Relaxed structures from a DFT study of Fe on Si's site in Si3N4 (P63/m)

They can include metastable forms and reference structures, such as a clean host or a free molecule. Learned potentials proposed many of the starting structures, and made any amorphous part.

A periodic cell (FeN96Si71, net moment 4 μB), relaxed in HSE06:
168
Lattice="0 -13.173 0 11.4082 -6.5865 0 -3.8027 6.5865 11.6245" pbc="T T T"
N 8.627 -15.356 0.723
Si 5.432 -14.674 0.725
Si 10.028 -14.334 0.722
N 5.211 -12.962 0.726
N 1.389 -11.197 0.727
N 8.98 -11.205 0.724
Si -0.202 -10.504 0.726
Si 7.397 -10.497 0.726
N 0.001 -8.786 0.725
N 7.614 -8.782 0.728
N 4.827 -8.738 0.73
Si 1.591 -8.11 0.728
Si 9.207 -8.112 0.727
Si 6.239 -7.736 0.732
N 1.404 -6.385 0.727
N 9.024 -6.385 0.726
N 5.178 -4.638 0.729
Si 3.584 -3.964 0.728
N 0.985 -2.252 0.727
N 3.863 -2.256 0.726
Fe 2.44 -1.138 0.726
N 10.395 -17.587 2.18
Si 7.824 -15.853 2.178
N 6.243 -15.136 2.181
N 9.99 -13.385 2.171
Si 5.182 -12.009 2.183
Si 9.808 -11.662 2.178
Si 2.224 -11.615 2.202
N 3.818 -10.952 2.178
N 6.59 -10.995 2.178
Si 4.022 -9.241 2.181
N 2.43 -8.553 2.181
N 10.038 -8.561 2.184
N 6.21 -6.791 2.186
Si 1.373 -5.445 2.186
Si 8.993 -5.435 2.179
Si 6.02 -5.07 2.186
N -0.008 -4.412 2.199
N 2.78 -4.427 2.185
N 7.609 -4.394 2.177
Si 0.207 -2.699 2.201
N 2.42 -13.311 2.298
N 8.627 -15.355 3.629
Si 5.393 -14.69 3.633
Si 10.024 -14.327 3.624
N 5.219 -12.964 3.633
N 8.976 -11.204 3.629
Si -0.215 -10.491 3.637
Si 7.394 -10.497 3.632
N -0.005 -8.777 3.629
N 4.824 -8.751 3.637
N 7.61 -8.782 3.636
Si 1.59 -8.111 3.636
Si 9.202 -8.107 3.636
Si 6.232 -7.739 3.639
N 1.408 -6.387 3.639
N 9.018 -6.382 3.633
N 5.177 -4.615 3.632
Si 3.59 -3.91 3.634
N 1.023 -2.183 3.645
N 3.803 -2.194 3.636
N 1.377 -11.165 3.651
Si 2.421 -1.146 3.67
Si 5.184 -12.017 5.086
Si 2.209 -11.65 5.096
N 3.803 -10.977 5.087
N 6.584 -10.993 5.084
Si 4.014 -9.261 5.086
N 2.429 -8.556 5.088
N -1.414 -6.79 5.07
N 6.199 -6.789 5.089
Si 1.38 -5.434 5.088
Si 8.986 -5.433 5.086
Si -1.594 -5.065 5.081
Si 6.012 -5.065 5.086
N -0.001 -4.393 5.092
N 2.783 -4.412 5.086
N 7.604 -4.393 5.081
Si 0.213 -2.677 5.097
Si 7.814 -2.678 5.08
N -1.372 -1.971 5.09
N 6.23 -1.971 5.083
N 2.385 -0.203 5.124
N -1.021 2.176 5.088
N 8.624 -15.354 6.528
N 5.214 -12.968 6.538
N 1.373 -11.197 6.549
N 8.978 -11.197 6.53
Si -0.213 -10.497 6.541
Si 7.393 -10.495 6.536
N -0.002 -8.781 6.531
N 4.822 -8.761 6.538
N 7.605 -8.78 6.54
Si 1.591 -8.107 6.539
Si 9.198 -8.107 6.541
Si -1.384 -7.742 6.516
Si 6.225 -7.74 6.54
N 1.41 -6.382 6.54
N 9.015 -6.382 6.538
N 5.175 -4.615 6.538
Si 3.59 -3.91 6.539
N 3.802 -2.195 6.544
Si 5.394 -1.52 6.537
N 1.02 -2.18 6.551
Si 2.42 -1.155 6.561
Si 5.184 -12.018 7.991
N 3.802 -10.978 7.993
N 6.584 -10.995 7.988
Si 4.013 -9.262 7.989
N 2.428 -8.556 7.991
N -1.419 -6.791 7.953
N 6.193 -6.79 7.991
Si 1.38 -5.431 7.992
Si -1.595 -5.065 7.983
Si 6.012 -5.065 7.989
N -0.001 -4.393 7.997
N 2.782 -4.409 7.992
N 7.605 -4.393 7.984
Si 0.211 -2.677 8
Si 7.818 -2.677 7.981
N -1.373 -1.97 7.993
N 6.233 -1.971 7.988
N 2.396 -0.202 8.007
Si -2.423 1.153 7.99
Si 2.21 1.523 7.998
N -1.02 2.175 7.994
Si 7.39 -10.49 9.44
N 0 -8.78 9.44
N 4.824 -8.766 9.44
N 7.601 -8.776 9.445
Si 1.591 -8.104 9.442
Si -1.382 -7.733 9.407
Si 6.222 -7.74 9.441
N 1.416 -6.378 9.445
N -2.426 -4.579 9.428
N 5.174 -4.619 9.442
Si 3.591 -3.911 9.444
N 1.022 -2.166 9.448
N 3.807 -2.196 9.446
Si -2.212 -1.525 9.444
Si 5.398 -1.52 9.441
N -2.395 0.199 9.44
N 5.216 0.205 9.443
Si -0.212 2.677 9.446
N -2.78 4.403 9.433
Si 2.428 -1.153 9.452
N 1.375 1.973 9.452
N -1.382 -6.725 10.779
Si 5.19 -12.021 10.898
N 3.807 -10.98 10.898
N 6.592 -11 10.896
Si 4.022 -9.266 10.893
N 2.44 -8.549 10.893
N 6.187 -6.798 10.896
Si 1.379 -5.423 10.894
Si 6.006 -5.075 10.893
Si -1.579 -5.029 10.877
N 0.015 -4.366 10.903
N 2.787 -4.409 10.898
N 7.598 -4.412 10.877
Si 0.219 -2.656 10.904
Si 7.812 -2.699 10.877
N -1.373 -1.966 10.899
N 6.236 -1.975 10.894
N 2.407 -0.204 10.903
Si -2.43 1.142 10.893
Si 2.218 1.517 10.897
N -1.023 2.16 10.894

A periodic cell (FeN96Si71, charge -2, net moment 4 μB), relaxed in HSE06:
168
Lattice="0 -13.173 0 11.4082 -6.5865 0 -3.8027 6.5865 11.6245" pbc="T T T"
N 8.627 -15.35 0.719
Si 5.39 -14.693 0.729
Si 10.027 -14.324 0.731
N 5.224 -12.967 0.724
N 1.375 -11.201 0.72
N 8.979 -11.207 0.731
Si -0.21 -10.501 0.725
Si 7.395 -10.498 0.728
N -0.007 -8.784 0.732
N 7.599 -8.782 0.711
Si 1.585 -8.109 0.732
Si 9.197 -8.112 0.724
Si 6.224 -7.738 0.732
N 1.41 -6.385 0.73
N 9.01 -6.382 0.714
N 5.18 -4.608 0.724
Si 3.59 -3.912 0.729
N 1.007 -2.156 0.662
N 3.801 -2.197 0.721
Si 2.416 -1.15 0.72
N 4.816 -8.749 0.75
N 2.482 -13.341 2.143
N 0.006 -4.393 2.15
Si 0.225 -2.656 2.147
N 10.389 -17.593 2.173
Si 7.815 -15.858 2.167
N 6.244 -15.134 2.173
N 9.998 -13.385 2.186
Si 5.186 -12.018 2.178
Si 2.229 -11.646 2.17
Si 9.827 -11.647 2.193
N 3.816 -10.964 2.188
N 6.585 -10.997 2.175
Si 4.014 -9.255 2.194
N 2.416 -8.587 2.176
N 10.019 -8.563 2.165
N 6.183 -6.787 2.183
Si 1.385 -5.432 2.191
Si 8.977 -5.433 2.169
Si 6.005 -5.064 2.182
N 2.803 -4.431 2.175
N 7.596 -4.392 2.153
N 1.146 -2.149 3.411
N 8.631 -15.392 3.614
Si 5.419 -14.688 3.635
Si 10.016 -14.351 3.631
N 5.236 -12.962 3.632
N 1.38 -11.217 3.628
N 8.965 -11.226 3.633
Si -0.209 -10.519 3.632
Si 7.4 -10.495 3.63
N -0.004 -8.801 3.632
N 7.577 -8.783 3.593
N 4.802 -8.745 3.646
Si 1.591 -8.129 3.632
Si 9.187 -8.105 3.645
Si 6.219 -7.741 3.635
N 1.467 -6.417 3.616
N 8.978 -6.368 3.608
N 5.178 -4.611 3.634
Si 3.581 -3.895 3.637
N 3.848 -2.189 3.636
Si 2.447 -1.155 3.599
Si 5.192 -12.013 5.084
Si 2.218 -11.679 5.085
N 3.806 -10.981 5.088
N 6.583 -10.982 5.085
Si 4.006 -9.266 5.093
N 2.413 -8.59 5.091
N -1.5 -6.859 5.082
N 6.189 -6.793 5.091
Si 1.386 -5.476 5.089
Si 8.979 -5.458 5.085
Si -1.581 -5.107 5.085
Si 6.007 -5.067 5.088
N -0.011 -4.606 5.089
N 2.794 -4.429 5.086
N 7.602 -4.402 5.082
Fe 0.311 -2.683 5.086
Si 7.829 -2.694 5.078
N 6.269 -1.952 5.082
N -1.497 -1.896 5.085
N 2.425 -0.214 5.085
N -1.016 2.149 5.086
N 8.631 -15.391 6.541
N 5.236 -12.962 6.535
N 1.381 -11.215 6.543
N 8.965 -11.227 6.538
Si -0.209 -10.519 6.539
Si 7.401 -10.495 6.541
N -0.003 -8.802 6.543
N 4.803 -8.745 6.542
Si 1.592 -8.129 6.55
Si 9.188 -8.104 6.525
Si -1.392 -7.765 6.534
Si 6.219 -7.741 6.546
N 5.177 -4.612 6.541
Si 3.58 -3.895 6.535
N 3.847 -2.189 6.529
Si 5.417 -1.515 6.529
N 7.578 -8.783 6.581
N 1.468 -6.418 6.561
N 8.978 -6.368 6.562
Si 2.446 -1.156 6.569
N 1.146 -2.151 6.762
Si 5.187 -12.017 7.989
N 3.818 -10.963 7.991
N 6.585 -10.996 7.996
Si 4.016 -9.254 7.996
N 2.42 -8.586 8.008
N -1.406 -6.799 7.978
N 6.181 -6.788 8
Si 1.386 -5.433 7.987
Si -1.58 -5.063 7.977
Si 6.003 -5.064 7.994
N 0.007 -4.394 8.027
N 2.802 -4.431 7.997
N 7.594 -4.392 8.008
Si 0.225 -2.658 8.026
Si 7.813 -2.684 7.986
N -1.389 -1.977 8.004
N 6.24 -1.962 7.989
N 2.479 -0.167 8.025
Si -2.433 1.154 8.001
Si 2.23 1.529 8
N -1.018 2.165 7.998
Si 7.399 -10.499 9.442
N -0.003 -8.785 9.447
N 4.82 -8.751 9.449
Si -1.381 -7.739 9.434
N 1.415 -6.385 9.449
N -2.428 -4.622 9.439
Si 3.587 -3.911 9.443
N 3.795 -2.196 9.44
Si -2.21 -1.524 9.444
Si 5.385 -1.521 9.435
Si 2.413 -1.15 9.447
N 5.222 0.206 9.441
N 1.378 1.976 9.449
Si -0.211 2.671 9.447
N -2.782 4.411 9.424
N 7.601 -8.782 9.464
Si 1.588 -8.109 9.45
Si 6.228 -7.737 9.45
N 5.176 -4.612 9.452
N 1.005 -2.156 9.511
N -2.402 0.204 9.456
Si 5.186 -12.021 10.891
N 3.807 -10.975 10.888
N 6.588 -10.999 10.896
Si 4.013 -9.26 10.895
N 2.427 -8.56 10.902
N -1.4 -6.789 10.881
N 6.195 -6.788 10.903
Si 1.381 -5.431 10.898
Si -1.589 -5.067 10.891
Si 6.014 -5.06 10.903
N 0.001 -4.389 10.92
N 2.785 -4.413 10.899
N 7.605 -4.388 10.887
Si 0.204 -2.668 10.929
Si 7.81 -2.668 10.87
N -1.388 -1.977 10.91
N 6.218 -1.976 10.882
N 2.4 -0.199 10.909
Si -2.426 1.154 10.905
Si 2.214 1.521 10.9
N -1.016 2.168 10.898

A periodic cell (FeN96Si71, charge -1, net moment 5 μB), relaxed in HSE06:
168
Lattice="0 -13.173 0 11.4082 -6.5865 0 -3.8027 6.5865 11.6245" pbc="T T T"
N 8.638 -15.369 0.723
Si 5.426 -14.707 0.725
Fe 2.448 -14.276 0.726
Si 10.028 -14.336 0.721
N 5.213 -12.971 0.726
N 1.394 -11.189 0.727
N 8.979 -11.207 0.723
Si -0.194 -10.504 0.727
Si 7.394 -10.502 0.725
N 0.003 -8.783 0.725
N 7.611 -8.788 0.729
N 4.825 -8.732 0.73
Si 1.592 -8.102 0.728
Si 9.208 -8.119 0.727
Si 6.241 -7.739 0.732
N 1.4 -6.38 0.727
N 9.032 -6.388 0.727
N 5.191 -4.694 0.73
Si 3.623 -3.939 0.728
N 3.927 -2.288 0.725
N 0.93 -2.243 0.727
N 10.402 -17.587 2.183
Si 7.83 -15.857 2.181
N 6.269 -15.124 2.19
N 9.983 -13.385 2.169
Si 5.172 -12.017 2.177
Si 9.813 -11.66 2.177
Si 2.219 -11.617 2.213
N 6.585 -10.998 2.177
N 3.816 -10.946 2.18
Si 4.021 -9.241 2.18
N 10.015 -8.572 2.195
N 2.432 -8.543 2.181
N 6.225 -6.802 2.193
Si 1.381 -5.431 2.183
Si 9 -5.438 2.18
Si 6.027 -5.082 2.184
N -0.009 -4.412 2.208
N 2.793 -4.431 2.181
N 7.617 -4.4 2.181
Si 0.2 -2.688 2.181
N 2.414 -13.283 2.339
N 8.637 -15.364 3.635
Si 5.396 -14.69 3.626
Si 10.023 -14.324 3.623
N 5.225 -12.963 3.635
N 8.973 -11.208 3.628
Si -0.213 -10.482 3.642
Si 7.39 -10.503 3.63
N -0.005 -8.768 3.628
N 7.604 -8.788 3.649
N 4.821 -8.749 3.638
Si 1.591 -8.105 3.635
Si 9.195 -8.112 3.64
Si 6.232 -7.744 3.643
N 1.409 -6.383 3.637
N 9.02 -6.384 3.637
N 5.181 -4.617 3.629
Si 3.592 -3.904 3.625
N 1.018 -2.184 3.642
N 3.803 -2.189 3.649
N 1.381 -11.133 3.664
Si 2.416 -1.136 3.665
Si 5.182 -12.018 5.084
Si 2.206 -11.649 5.098
N 3.803 -10.977 5.09
N 6.582 -10.993 5.086
Si 4.012 -9.261 5.085
N 2.431 -8.55 5.088
N -1.418 -6.788 5.068
N 6.199 -6.789 5.091
Si 1.381 -5.431 5.085
Si 8.987 -5.432 5.087
Si -1.594 -5.063 5.079
Si 6.012 -5.064 5.084
N -0.002 -4.393 5.095
N 2.786 -4.412 5.083
N 7.604 -4.394 5.083
Si 0.214 -2.676 5.09
Si 7.815 -2.679 5.082
N -1.375 -1.972 5.094
N 6.232 -1.97 5.083
N 2.378 -0.2 5.132
N -1.021 2.178 5.092
N 8.624 -15.356 6.53
N 5.216 -12.968 6.538
N 8.978 -11.193 6.527
Si -0.212 -10.494 6.545
Si 7.393 -10.494 6.535
N -0.002 -8.779 6.526
N 4.823 -8.762 6.537
N 7.605 -8.778 6.545
Si 1.591 -8.105 6.539
Si 9.199 -8.106 6.543
Si -1.387 -7.741 6.515
Si 6.224 -7.739 6.541
N 1.41 -6.38 6.538
N 9.016 -6.38 6.54
N 5.174 -4.614 6.536
Si 3.588 -3.908 6.536
N 1.019 -2.182 6.55
N 3.8 -2.193 6.545
Si 5.394 -1.522 6.534
N 1.374 -11.193 6.554
Si 2.417 -1.154 6.56
N -1.426 -6.788 7.944
Si 5.184 -12.019 7.99
N 3.803 -10.979 7.991
N 6.583 -10.993 7.987
Si 4.014 -9.263 7.988
N 2.431 -8.554 7.99
N 6.189 -6.788 7.99
Si 1.379 -5.433 7.992
Si -1.598 -5.064 7.983
Si 6.012 -5.062 7.988
N -0.002 -4.393 7.994
N 2.78 -4.41 7.988
N 7.604 -4.392 7.98
Si 0.209 -2.678 7.999
Si 7.819 -2.675 7.99
N -1.372 -1.964 7.994
N 6.229 -1.975 7.984
N 2.395 -0.202 8.008
Si -2.421 1.157 7.994
Si 2.209 1.523 8.002
N -1.017 2.176 7.997
Si 7.392 -10.482 9.437
N 0.001 -8.776 9.426
N 4.835 -8.775 9.435
N 7.601 -8.767 9.445
Si 1.594 -8.103 9.447
Si -1.387 -7.723 9.412
Si 6.221 -7.736 9.441
N 1.422 -6.377 9.442
N 5.17 -4.623 9.44
N -2.422 -4.547 9.416
Si 3.587 -3.917 9.443
N 1.018 -2.165 9.447
N 3.801 -2.203 9.435
Si -2.211 -1.518 9.446
Si 5.391 -1.526 9.438
Si 2.428 -1.159 9.449
N -2.394 0.204 9.441
N 5.218 0.202 9.44
N -2.785 4.403 9.437
N 1.38 1.972 9.456
Si -0.21 2.683 9.455
N -1.388 -6.697 10.738
Si 5.198 -12.025 10.897
N 3.815 -10.986 10.895
N 6.598 -11 10.895
Si 4.028 -9.27 10.89
N 2.467 -8.537 10.884
N 6.181 -6.798 10.896
Si 1.369 -5.431 10.899
Si 6.01 -5.073 10.892
Si -1.584 -5.031 10.867
N 0.013 -4.36 10.902
N 2.782 -4.412 10.897
N 7.596 -4.411 10.868
Si 0.218 -2.655 10.904
Si 7.805 -2.688 10.898
N -1.371 -1.957 10.9
N 6.212 -1.986 10.883
N 2.422 -0.216 10.897
Si -2.422 1.155 10.896
Si 2.225 1.505 10.901
N -1.009 2.156 10.899

A periodic cell (FeN96Si71, net moment 4 μB), relaxed in HSE06:
168
Lattice="0 -13.173 0 11.4082 -6.5865 0 -3.8027 6.5865 11.6245" pbc="T T T"
N 8.636 -15.364 0.723
Si 5.492 -14.664 0.724
Fe 2.416 -14.255 0.726
Si 10.03 -14.331 0.722
N 5.212 -12.964 0.725
N 1.39 -11.181 0.727
N 8.978 -11.208 0.723
Si -0.2 -10.499 0.727
Si 7.396 -10.5 0.724
N 0.001 -8.781 0.727
N 7.611 -8.788 0.726
N 4.824 -8.732 0.729
Si 1.591 -8.107 0.728
Si 9.206 -8.118 0.726
Si 6.242 -7.742 0.73
N 1.401 -6.382 0.727
N 9.034 -6.389 0.727
N 5.2 -4.692 0.728
Si 3.619 -4.026 0.727
N 3.916 -2.286 0.726
N 0.937 -2.249 0.726
N 10.399 -17.583 2.184
Si 7.843 -15.865 2.181
N 6.266 -15.133 2.185
N 9.985 -13.384 2.172
Si 5.174 -12.004 2.183
Si 9.808 -11.66 2.179
Si 2.215 -11.601 2.209
N 6.587 -10.997 2.177
N 3.815 -10.944 2.178
Si 4.021 -9.236 2.18
N 10.016 -8.57 2.192
N 2.43 -8.546 2.182
N 6.224 -6.805 2.192
Si 1.366 -5.441 2.183
Si 9.005 -5.442 2.181
Si 6.038 -5.089 2.189
N -0.011 -4.412 2.205
N 2.793 -4.439 2.178
N 7.62 -4.402 2.179
Si 0.193 -2.691 2.182
N 2.401 -13.28 2.318
N 8.633 -15.358 3.634
Si 5.403 -14.681 3.626
Si 10.024 -14.322 3.626
N 5.222 -12.961 3.632
N 8.974 -11.209 3.63
Si -0.215 -10.481 3.643
Si 7.393 -10.501 3.632
N -0.005 -8.768 3.635
N 7.605 -8.788 3.646
N 4.82 -8.749 3.639
Si 1.591 -8.108 3.637
Si 9.195 -8.111 3.64
Si 6.233 -7.746 3.644
N 1.411 -6.383 3.637
N 9.023 -6.384 3.638
N 5.186 -4.617 3.627
Si 3.598 -3.918 3.624
N 1.018 -2.187 3.638
N 3.804 -2.191 3.56
N 1.38 -11.137 3.661
Si 2.402 -1.135 3.653
Si 5.184 -12.015 5.087
Si 2.209 -11.648 5.094
N 3.803 -10.977 5.088
N 6.583 -10.993 5.086
Si 4.012 -9.26 5.087
N 2.428 -8.553 5.091
N -1.414 -6.79 5.074
N 6.2 -6.79 5.091
Si 1.38 -5.43 5.084
Si 8.989 -5.432 5.088
Si -1.593 -5.064 5.082
Si 6.015 -5.067 5.087
N -0.001 -4.393 5.093
N 2.787 -4.406 5.076
N 7.605 -4.393 5.081
Si 0.211 -2.676 5.09
Si 7.815 -2.68 5.082
N -1.375 -1.972 5.092
N 6.227 -1.972 5.076
N 2.386 -0.204 5.118
N -1.022 2.182 5.094
N 8.621 -15.352 6.53
N 5.216 -12.968 6.537
N 8.978 -11.198 6.53
Si -0.21 -10.496 6.546
Si 7.394 -10.494 6.536
N 4.819 -8.759 6.539
N 7.605 -8.778 6.544
Si 1.592 -8.103 6.54
Si 9.199 -8.105 6.542
Si -1.388 -7.741 6.521
Si 6.224 -7.74 6.542
N 1.415 -6.379 6.537
N 9.02 -6.378 6.541
N 5.176 -4.614 6.535
Si 3.591 -3.91 6.533
N 1.019 -2.181 6.547
N 3.802 -2.194 6.516
Si 5.394 -1.519 6.532
N 1.374 -11.2 6.551
N -0.001 -8.779 6.555
Si 2.416 -1.156 6.553
Si 5.186 -12.019 7.99
N 3.803 -10.979 7.992
N 6.583 -10.992 7.988
Si 4.014 -9.264 7.989
N 2.425 -8.558 7.996
N -1.417 -6.791 7.957
N 6.191 -6.788 7.99
Si 1.38 -5.428 7.988
Si -1.595 -5.062 7.984
Si 6.013 -5.064 7.988
N 0 -4.392 7.995
N 2.782 -4.408 7.984
N 7.605 -4.392 7.982
Si 0.209 -2.676 7.997
Si 7.816 -2.676 7.987
N -1.372 -1.965 7.993
N 6.228 -1.975 7.982
N 2.398 -0.205 8.001
Si -2.422 1.157 7.993
Si 2.213 1.518 7.996
N -1.016 2.182 8.002
Si 7.39 -10.481 9.436
N 4.83 -8.77 9.437
N 7.6 -8.768 9.446
Si 1.601 -8.094 9.447
Si -1.4 -7.721 9.422
Si 6.222 -7.735 9.441
N 1.421 -6.374 9.442
N -2.424 -4.55 9.418
N 5.171 -4.623 9.439
Si 3.59 -3.916 9.44
N 1.019 -2.165 9.445
N 3.802 -2.202 9.427
Si -2.211 -1.521 9.444
Si 5.391 -1.525 9.436
Si 2.429 -1.161 9.444
N -2.392 0.204 9.441
N 5.22 0.202 9.44
N -2.786 4.401 9.438
N 0.002 -8.777 9.514
N 1.383 1.969 9.455
Si -0.204 2.669 9.455
N -1.402 -6.694 10.757
Si 5.203 -12.029 10.897
N 3.818 -10.988 10.896
N 6.596 -10.996 10.895
Si 4.04 -9.278 10.89
N 2.463 -8.546 10.888
N 6.182 -6.797 10.897
Si 1.371 -5.418 10.892
Si 6.006 -5.073 10.892
Si -1.588 -5.015 10.87
N 0.012 -4.358 10.903
N 2.784 -4.411 10.895
N 7.595 -4.411 10.87
Si 0.218 -2.65 10.903
Si 7.798 -2.691 10.895
N -1.373 -1.959 10.9
N 6.213 -1.984 10.883
N 2.422 -0.218 10.894
Si -2.436 1.146 10.895
Si 2.235 1.497 10.892
N -1.01 2.148 10.9

A periodic cell (FeN96Si71, charge -1, net moment 5 μB), relaxed in HSE06:
168
Lattice="0 -13.173 0 11.4082 -6.5865 0 -3.8027 6.5865 11.6245" pbc="T T T"
N 8.628 -15.351 0.721
Si 5.394 -14.694 0.727
Si 10.029 -14.327 0.728
N 5.22 -12.969 0.724
N 1.376 -11.202 0.72
N 8.981 -11.207 0.729
Si -0.21 -10.501 0.724
Si 7.396 -10.5 0.727
N -0.003 -8.785 0.729
N 4.821 -8.754 0.744
N 7.604 -8.784 0.717
Si 1.588 -8.11 0.73
Si 9.198 -8.112 0.722
Si 6.227 -7.74 0.733
N 1.411 -6.385 0.729
N 9.013 -6.384 0.718
N 5.18 -4.612 0.726
Si 3.592 -3.913 0.727
N 1.016 -2.162 0.68
N 3.804 -2.197 0.721
Si 2.424 -1.151 0.714
N 2.458 -13.352 2.148
Si 0.225 -2.662 2.147
N 10.39 -17.593 2.174
Si 7.818 -15.858 2.169
N 6.242 -15.139 2.173
N 10.001 -13.384 2.183
Si 5.185 -12.02 2.177
Si 9.824 -11.651 2.186
Si 2.225 -11.645 2.17
N 3.813 -10.969 2.184
N 6.586 -11 2.175
Si 4.015 -9.258 2.189
N 2.422 -8.578 2.177
N 10.027 -8.562 2.17
N 6.189 -6.79 2.184
Si 1.385 -5.434 2.185
Si 8.981 -5.434 2.171
Si 6.009 -5.067 2.182
N 0.006 -4.391 2.163
N 2.796 -4.423 2.177
N 7.6 -4.395 2.163
N 1.113 -2.148 3.473
N 8.63 -15.381 3.619
Si 5.417 -14.691 3.632
Si 10.021 -14.349 3.628
N 5.226 -12.966 3.631
N 1.379 -11.217 3.628
N 8.968 -11.223 3.631
Si -0.209 -10.516 3.631
Si 7.395 -10.5 3.629
N -0.001 -8.799 3.631
N 4.808 -8.753 3.643
N 7.583 -8.787 3.604
Si 1.591 -8.125 3.631
Si 9.18 -8.106 3.631
Si 6.217 -7.743 3.635
N 1.445 -6.407 3.622
N 8.993 -6.375 3.617
N 5.177 -4.617 3.635
Si 3.588 -3.903 3.634
N 3.838 -2.194 3.632
Si 2.457 -1.146 3.599
Si 5.188 -12.018 5.084
Si 2.215 -11.673 5.085
N 3.804 -10.983 5.087
N 6.584 -10.991 5.085
Si 4.008 -9.267 5.091
N 2.418 -8.581 5.089
N -1.469 -6.845 5.082
N 6.192 -6.795 5.089
Si 1.386 -5.468 5.087
Si 8.981 -5.449 5.085
Si -1.599 -5.109 5.084
Si 6.011 -5.07 5.087
N -0.017 -4.547 5.087
N 2.782 -4.416 5.086
N 7.604 -4.4 5.083
Fe 0.269 -2.673 5.086
Si 7.827 -2.69 5.08
N 6.259 -1.96 5.082
N -1.477 -1.929 5.085
N 2.415 -0.217 5.084
N -1.016 2.155 5.085
N 8.63 -15.381 6.54
N 5.226 -12.966 6.536
N 1.379 -11.216 6.542
N 8.968 -11.223 6.537
Si -0.209 -10.516 6.539
Si 7.396 -10.5 6.54
N 0 -8.799 6.542
N 4.809 -8.754 6.54
Si 1.592 -8.125 6.546
Si 9.181 -8.105 6.538
Si -1.386 -7.763 6.536
Si 6.218 -7.743 6.544
N 5.176 -4.617 6.539
Si 3.587 -3.903 6.537
N 3.837 -2.194 6.534
Si 5.416 -1.519 6.532
N 7.583 -8.786 6.568
N 1.446 -6.407 6.553
N 8.992 -6.375 6.553
Si 2.457 -1.146 6.57
N 1.112 -2.148 6.698
Si 5.186 -12.02 7.991
N 3.814 -10.968 7.991
N 6.586 -11 7.995
Si 4.017 -9.258 7.995
N 2.424 -8.577 8.002
N -1.404 -6.797 7.98
N 6.187 -6.791 7.997
Si 1.385 -5.434 7.989
Si -1.584 -5.065 7.981
Si 6.007 -5.067 7.993
N 0.006 -4.391 8.01
N 2.795 -4.422 7.995
N 7.599 -4.395 8.001
Si 0.224 -2.663 8.024
Si 7.816 -2.684 7.987
N -1.382 -1.976 8
N 6.24 -1.967 7.99
N 2.457 -0.178 8.02
Si -2.428 1.153 7.999
Si 2.225 1.529 7.999
N -1.018 2.166 7.996
Si 7.398 -10.5 9.443
N -0.001 -8.785 9.445
N 4.822 -8.756 9.447
Si 1.591 -8.11 9.448
Si -1.379 -7.741 9.434
Si 6.228 -7.74 9.448
N 1.414 -6.385 9.447
N -2.426 -4.62 9.439
N 5.177 -4.615 9.449
Si 3.591 -3.912 9.444
N 3.801 -2.197 9.442
Si -2.209 -1.525 9.447
Si 5.391 -1.522 9.438
N 5.219 0.204 9.442
N 1.378 1.973 9.449
Si -0.21 2.672 9.446
N -2.78 4.409 9.429
N 7.604 -8.783 9.456
N 1.014 -2.161 9.492
Si 2.422 -1.15 9.454
N -2.398 0.202 9.452
Si 5.186 -12.021 10.893
N 3.807 -10.977 10.892
N 6.589 -11.001 10.896
Si 4.016 -9.261 10.895
N 2.429 -8.56 10.899
N -1.401 -6.789 10.882
N 6.197 -6.79 10.901
Si 1.382 -5.432 10.897
Si -1.588 -5.065 10.891
Si 6.015 -5.063 10.9
N 0.003 -4.389 10.91
N 2.786 -4.413 10.898
N 7.607 -4.39 10.891
Si 0.209 -2.671 10.921
Si 7.815 -2.672 10.876
N -1.381 -1.976 10.907
N 6.226 -1.975 10.886
N 2.401 -0.201 10.91
Si -2.423 1.152 10.902
Si 2.215 1.521 10.901
N -1.017 2.17 10.898
